Relaxed surfaces of Mn6BP (C2)

Miller indices refer to the conventional cell with roughly a = 12.2 Å, b = 4.3 Å, c = 8.6 Å, beta = 133.8°. A slab's termination, or an adsorbate's site, needn't be the most stable one. Unless it was free, the lattice is the bulk crystal's, which may come from another functional.

A (001) slab (8 B, 48 Mn and 8 P atoms), relaxed in RPBE:
64
Lattice="4.3546 0 0 0 12.3982 0 0 0 25.7202" pbc="T T F"
Mn 3.209 5.907 7.116
Mn 1.032 12.106 7.116
Mn 2.184 3.684 7.245
Mn 0.006 9.883 7.245
Mn 4.281 2.075 7.622
B 0.015 4.18 7.613
Mn 2.103 8.274 7.622
B 2.193 10.379 7.613
P 2.116 1.53 7.949
P 4.293 7.729 7.949
Mn 1.136 5.806 8.433
Mn 3.313 12.005 8.433
Mn 1.077 3.31 9.364
Mn 3.187 4.538 9.433
Mn 3.254 9.509 9.364
Mn 1.01 10.737 9.433
Mn 1.022 0.664 9.969
Mn 3.203 1.82 10.005
Mn 3.2 6.864 9.969
Mn 1.026 8.019 10.005
Mn 1.119 5.547 10.874
Mn 3.296 11.746 10.874
P 4.278 3.518 11.263
P 2.101 9.717 11.263
B 2.177 0.936 11.847
B 0 7.136 11.847
Mn 2.087 3.158 11.855
Mn 4.265 9.357 11.855
Mn 4.325 1.375 12.134
Mn 2.148 7.574 12.134
Mn 3.234 5.341 12.199
Mn 1.056 11.54 12.199
Mn 1.056 5.765 13.521
Mn 3.234 11.964 13.521
Mn 4.325 3.533 13.586
Mn 2.148 9.732 13.586
Mn 2.087 1.749 13.865
B 2.177 3.971 13.874
Mn 4.265 7.949 13.865
B 0 10.17 13.874
P 4.278 1.389 14.457
P 2.101 7.588 14.457
Mn 3.296 5.56 14.846
Mn 1.119 11.759 14.846
Mn 3.203 3.087 15.715
Mn 1.026 9.287 15.715
Mn 1.022 4.243 15.751
Mn 3.2 10.442 15.751
Mn 3.187 0.369 16.287
Mn 1.01 6.568 16.287
Mn 1.077 1.598 16.357
Mn 3.254 7.797 16.357
Mn 3.313 5.301 17.287
Mn 1.136 11.5 17.287
P 2.116 3.378 17.771
P 4.293 9.577 17.771
B 0.015 0.727 18.107
Mn 4.281 2.833 18.098
B 2.193 6.926 18.107
Mn 2.103 9.032 18.098
Mn 2.184 1.224 18.475
Mn 0.006 7.423 18.475
Mn 1.032 5.2 18.604
Mn 3.209 11.399 18.604

A (001) slab with N added as an adsorbate (16 B, 96 Mn, 1 N and 16 P atoms, net moment 0.5 μB), relaxed in RPBE with the first 88 atoms held:
129
Lattice="8.7093 0 0 0 12.3982 0 0 0 25.7202" pbc="T T F"
Mn 3.209 5.907 5.866
Mn 7.563 5.907 5.866
Mn 1.032 12.106 5.866
Mn 5.386 12.106 5.866
Mn 2.184 3.684 5.995
Mn 6.538 3.684 5.995
Mn 0.006 9.883 5.995
Mn 4.361 9.883 5.995
Mn 4.281 2.075 6.372
Mn 8.635 2.075 6.372
B 0.015 4.18 6.363
B 4.37 4.18 6.363
Mn 2.103 8.274 6.372
Mn 6.458 8.274 6.372
B 2.193 10.379 6.363
B 6.547 10.379 6.363
P 2.116 1.53 6.699
P 6.471 1.53 6.699
P 4.293 7.729 6.699
P 8.648 7.729 6.699
Mn 1.136 5.806 7.183
Mn 5.491 5.806 7.183
Mn 3.313 12.005 7.183
Mn 7.668 12.005 7.183
Mn 1.077 3.31 8.114
Mn 5.431 3.31 8.114
Mn 3.254 9.509 8.114
Mn 7.609 9.509 8.114
Mn 3.187 4.538 8.183
Mn 7.542 4.538 8.183
Mn 1.01 10.737 8.183
Mn 5.364 10.737 8.183
Mn 1.022 0.664 8.719
Mn 5.377 0.664 8.719
Mn 3.2 6.864 8.719
Mn 7.554 6.864 8.719
Mn 3.203 1.82 8.755
Mn 7.558 1.82 8.755
Mn 1.026 8.019 8.755
Mn 5.38 8.019 8.755
Mn 1.119 5.547 9.624
Mn 5.473 5.547 9.624
Mn 3.296 11.746 9.624
Mn 7.651 11.746 9.624
P 4.278 3.518 10.013
P 8.633 3.518 10.013
P 2.101 9.717 10.013
P 6.455 9.717 10.013
B 2.177 0.936 10.597
B 6.532 0.936 10.597
Mn 2.087 3.158 10.605
Mn 6.442 3.158 10.605
B 0 7.136 10.597
B 4.354 7.136 10.597
Mn 4.265 9.357 10.605
Mn 8.619 9.357 10.605
Mn 4.325 1.375 10.884
Mn 8.68 1.375 10.884
Mn 3.234 5.341 10.949
Mn 7.588 5.341 10.949
Mn 2.148 7.574 10.884
Mn 6.502 7.574 10.884
Mn 1.056 11.54 10.949
Mn 5.411 11.54 10.949
Mn 4.325 3.533 12.336
Mn 8.68 3.533 12.336
Mn 1.056 5.765 12.271
Mn 5.411 5.765 12.271
Mn 2.148 9.732 12.336
Mn 6.502 9.732 12.336
Mn 3.234 11.964 12.271
Mn 7.588 11.964 12.271
Mn 2.087 1.749 12.615
Mn 6.442 1.749 12.615
B 2.177 3.971 12.624
B 6.532 3.971 12.624
Mn 4.265 7.949 12.615
Mn 8.619 7.949 12.615
B 0 10.17 12.624
B 4.354 10.17 12.624
P 4.278 1.389 13.207
P 8.633 1.389 13.207
P 2.101 7.588 13.207
P 6.455 7.588 13.207
Mn 3.296 5.56 13.596
Mn 7.651 5.56 13.596
Mn 1.119 11.759 13.596
Mn 5.473 11.759 13.596
Mn 3.192 3.076 14.471
Mn 7.561 3.083 14.466
Mn 1.023 4.23 14.506
Mn 5.379 4.229 14.489
Mn 1.043 9.282 14.483
Mn 5.367 9.286 14.464
Mn 3.196 10.446 14.485
Mn 7.545 10.443 14.498
Mn 3.183 0.372 15.037
Mn 7.536 0.365 15.042
Mn 5.358 6.546 14.994
Mn 1.067 1.599 15.117
Mn 5.432 1.588 15.108
Mn 1.011 6.583 15.073
Mn 3.254 7.807 15.125
Mn 7.612 7.81 15.099
Mn 3.359 5.218 16.007
Mn 7.651 5.291 16.028
Mn 1.141 11.491 16.049
Mn 5.452 11.482 16.032
P 6.467 3.362 16.515
P 4.198 9.585 16.518
P 8.656 9.551 16.499
P 2.096 3.405 16.566
Mn 4.272 2.815 16.841
B 6.505 6.926 16.761
Mn 6.421 9.086 16.771
B 0.012 0.745 16.862
B 4.36 0.704 16.862
Mn 8.636 2.865 16.865
B 2.486 6.787 16.909
Mn 2.037 8.86 17.114
Mn 2.183 1.237 17.214
Mn 6.529 1.205 17.228
Mn 4.505 7.466 17.163
Mn 5.38 5.189 17.341
Mn 1.044 5.283 17.318
Mn 7.568 11.391 17.32
Mn 8.465 7.43 17.396
Mn 3.167 11.4 17.379
N 1.506 7.104 17.968

A (001) slab with N added as an adsorbate (16 B, 96 Mn, 1 N and 16 P atoms, net moment 0.2 μB), relaxed in RPBE with the first 88 atoms held:
129
Lattice="8.7093 0 0 0 12.3982 0 0 0 25.7202" pbc="T T F"
Mn 3.209 5.907 5.866
Mn 7.563 5.907 5.866
Mn 1.032 12.106 5.866
Mn 5.386 12.106 5.866
Mn 2.184 3.684 5.995
Mn 6.538 3.684 5.995
Mn 0.006 9.883 5.995
Mn 4.361 9.883 5.995
Mn 4.281 2.075 6.372
Mn 8.635 2.075 6.372
B 0.015 4.18 6.363
B 4.37 4.18 6.363
Mn 2.103 8.274 6.372
Mn 6.458 8.274 6.372
B 2.193 10.379 6.363
B 6.547 10.379 6.363
P 2.116 1.53 6.699
P 6.471 1.53 6.699
P 4.293 7.729 6.699
P 8.648 7.729 6.699
Mn 1.136 5.806 7.183
Mn 5.491 5.806 7.183
Mn 3.313 12.005 7.183
Mn 7.668 12.005 7.183
Mn 1.077 3.31 8.114
Mn 5.431 3.31 8.114
Mn 3.254 9.509 8.114
Mn 7.609 9.509 8.114
Mn 3.187 4.538 8.183
Mn 7.542 4.538 8.183
Mn 1.01 10.737 8.183
Mn 5.364 10.737 8.183
Mn 1.022 0.664 8.719
Mn 5.377 0.664 8.719
Mn 3.2 6.864 8.719
Mn 7.554 6.864 8.719
Mn 3.203 1.82 8.755
Mn 7.558 1.82 8.755
Mn 1.026 8.019 8.755
Mn 5.38 8.019 8.755
Mn 1.119 5.547 9.624
Mn 5.473 5.547 9.624
Mn 3.296 11.746 9.624
Mn 7.651 11.746 9.624
P 4.278 3.518 10.013
P 8.633 3.518 10.013
P 2.101 9.717 10.013
P 6.455 9.717 10.013
B 2.177 0.936 10.597
B 6.532 0.936 10.597
Mn 2.087 3.158 10.605
Mn 6.442 3.158 10.605
B 0 7.136 10.597
B 4.354 7.136 10.597
Mn 4.265 9.357 10.605
Mn 8.619 9.357 10.605
Mn 4.325 1.375 10.884
Mn 8.68 1.375 10.884
Mn 3.234 5.341 10.949
Mn 7.588 5.341 10.949
Mn 2.148 7.574 10.884
Mn 6.502 7.574 10.884
Mn 1.056 11.54 10.949
Mn 5.411 11.54 10.949
Mn 4.325 3.533 12.336
Mn 8.68 3.533 12.336
Mn 1.056 5.765 12.271
Mn 5.411 5.765 12.271
Mn 2.148 9.732 12.336
Mn 6.502 9.732 12.336
Mn 3.234 11.964 12.271
Mn 7.588 11.964 12.271
Mn 2.087 1.749 12.615
Mn 6.442 1.749 12.615
B 2.177 3.971 12.624
B 6.532 3.971 12.624
Mn 4.265 7.949 12.615
Mn 8.619 7.949 12.615
B 0 10.17 12.624
B 4.354 10.17 12.624
P 4.278 1.389 13.207
P 8.633 1.389 13.207
P 2.101 7.588 13.207
P 6.455 7.588 13.207
Mn 3.296 5.56 13.596
Mn 7.651 5.56 13.596
Mn 1.119 11.759 13.596
Mn 5.473 11.759 13.596
Mn 1.029 9.277 14.445
Mn 3.21 3.083 14.466
Mn 7.574 3.081 14.462
Mn 1.027 4.245 14.505
Mn 5.392 4.227 14.511
Mn 5.363 9.287 14.499
Mn 3.198 10.422 14.513
Mn 7.554 10.443 14.509
Mn 3.209 0.351 15.039
Mn 1.017 6.567 15.043
Mn 5.365 6.561 15.03
Mn 7.583 0.372 15.123
Mn 1.104 1.6 15.093
Mn 5.431 1.592 15.122
Mn 3.259 7.794 15.103
Mn 7.611 7.786 15.098
Mn 3.326 5.301 16.036
Mn 7.667 5.297 16.028
Mn 1.104 11.414 15.97
Mn 5.46 11.495 16.119
P 2.142 3.427 16.529
P 8.621 9.507 16.471
P 6.518 3.353 16.552
P 4.254 9.644 16.632
Mn 4.309 2.839 16.845
Mn 8.682 2.815 16.77
B 6.543 6.937 16.836
Mn 2.093 8.992 16.812
B 4.349 0.715 16.874
B 2.203 6.904 16.869
Mn 6.44 9.042 16.854
Mn 2.261 1.288 17.121
B 0.135 0.772 17.209
Mn 4.365 7.431 17.188
Mn 8.701 7.392 17.233
Mn 6.534 1.189 17.285
Mn 5.403 5.204 17.328
Mn 1.016 5.198 17.369
Mn 7.687 11.365 17.455
Mn 3.014 11.456 17.469
N 1.148 12.226 17.78

A (001) slab (16 B, 96 Mn and 16 P atoms), relaxed in RPBE with the first 88 atoms held:
128
Lattice="8.7093 0 0 0 12.3982 0 0 0 25.7202" pbc="T T F"
Mn 3.209 5.907 5.866
Mn 7.563 5.907 5.866
Mn 1.032 12.106 5.866
Mn 5.386 12.106 5.866
Mn 2.184 3.684 5.995
Mn 6.538 3.684 5.995
Mn 0.006 9.883 5.995
Mn 4.361 9.883 5.995
Mn 4.281 2.075 6.372
Mn 8.635 2.075 6.372
B 0.015 4.18 6.363
B 4.37 4.18 6.363
Mn 2.103 8.274 6.372
Mn 6.458 8.274 6.372
B 2.193 10.379 6.363
B 6.547 10.379 6.363
P 2.116 1.53 6.699
P 6.471 1.53 6.699
P 4.293 7.729 6.699
P 8.648 7.729 6.699
Mn 1.136 5.806 7.183
Mn 5.491 5.806 7.183
Mn 3.313 12.005 7.183
Mn 7.668 12.005 7.183
Mn 1.077 3.31 8.114
Mn 5.431 3.31 8.114
Mn 3.254 9.509 8.114
Mn 7.609 9.509 8.114
Mn 3.187 4.538 8.183
Mn 7.542 4.538 8.183
Mn 1.01 10.737 8.183
Mn 5.364 10.737 8.183
Mn 1.022 0.664 8.719
Mn 5.377 0.664 8.719
Mn 3.2 6.864 8.719
Mn 7.554 6.864 8.719
Mn 3.203 1.82 8.755
Mn 7.558 1.82 8.755
Mn 1.026 8.019 8.755
Mn 5.38 8.019 8.755
Mn 1.119 5.547 9.624
Mn 5.473 5.547 9.624
Mn 3.296 11.746 9.624
Mn 7.651 11.746 9.624
P 4.278 3.518 10.013
P 8.633 3.518 10.013
P 2.101 9.717 10.013
P 6.455 9.717 10.013
B 2.177 0.936 10.597
B 6.532 0.936 10.597
Mn 2.087 3.158 10.605
Mn 6.442 3.158 10.605
B 0 7.136 10.597
B 4.354 7.136 10.597
Mn 4.265 9.357 10.605
Mn 8.619 9.357 10.605
Mn 4.325 1.375 10.884
Mn 8.68 1.375 10.884
Mn 3.234 5.341 10.949
Mn 7.588 5.341 10.949
Mn 2.148 7.574 10.884
Mn 6.502 7.574 10.884
Mn 1.056 11.54 10.949
Mn 5.411 11.54 10.949
Mn 4.325 3.533 12.336
Mn 8.68 3.533 12.336
Mn 1.056 5.765 12.271
Mn 5.411 5.765 12.271
Mn 2.148 9.732 12.336
Mn 6.502 9.732 12.336
Mn 3.234 11.964 12.271
Mn 7.588 11.964 12.271
Mn 2.087 1.749 12.615
Mn 6.442 1.749 12.615
B 2.177 3.971 12.624
B 6.532 3.971 12.624
Mn 4.265 7.949 12.615
Mn 8.619 7.949 12.615
B 0 10.17 12.624
B 4.354 10.17 12.624
P 4.278 1.389 13.207
P 8.633 1.389 13.207
P 2.101 7.588 13.207
P 6.455 7.588 13.207
Mn 3.296 5.56 13.596
Mn 7.651 5.56 13.596
Mn 1.119 11.759 13.596
Mn 5.473 11.759 13.596
Mn 3.204 3.086 14.467
Mn 7.557 3.086 14.466
Mn 1.021 4.244 14.501
Mn 5.377 4.242 14.501
Mn 1.024 9.29 14.464
Mn 5.379 9.288 14.466
Mn 3.199 10.443 14.503
Mn 7.553 10.441 14.503
Mn 3.187 0.368 15.037
Mn 7.541 0.368 15.036
Mn 1.008 6.573 15.037
Mn 5.364 6.57 15.04
Mn 1.076 1.6 15.106
Mn 5.431 1.596 15.106
Mn 3.252 7.797 15.107
Mn 7.607 7.796 15.108
Mn 3.316 5.301 16.04
Mn 7.667 5.298 16.038
Mn 1.139 11.501 16.04
Mn 5.49 11.5 16.038
P 2.115 3.382 16.519
P 6.47 3.376 16.518
P 4.291 9.578 16.524
P 8.648 9.576 16.525
Mn 4.28 2.833 16.849
B 0.015 0.729 16.855
B 4.371 0.728 16.857
Mn 8.634 2.836 16.853
B 2.194 6.923 16.86
B 6.549 6.925 16.861
Mn 2.103 9.029 16.856
Mn 6.457 9.031 16.856
Mn 2.183 1.227 17.222
Mn 6.538 1.224 17.224
Mn 0.005 7.422 17.23
Mn 4.36 7.422 17.226
Mn 1.027 5.203 17.352
Mn 5.389 5.197 17.356
Mn 3.211 11.402 17.359
Mn 7.566 11.4 17.355
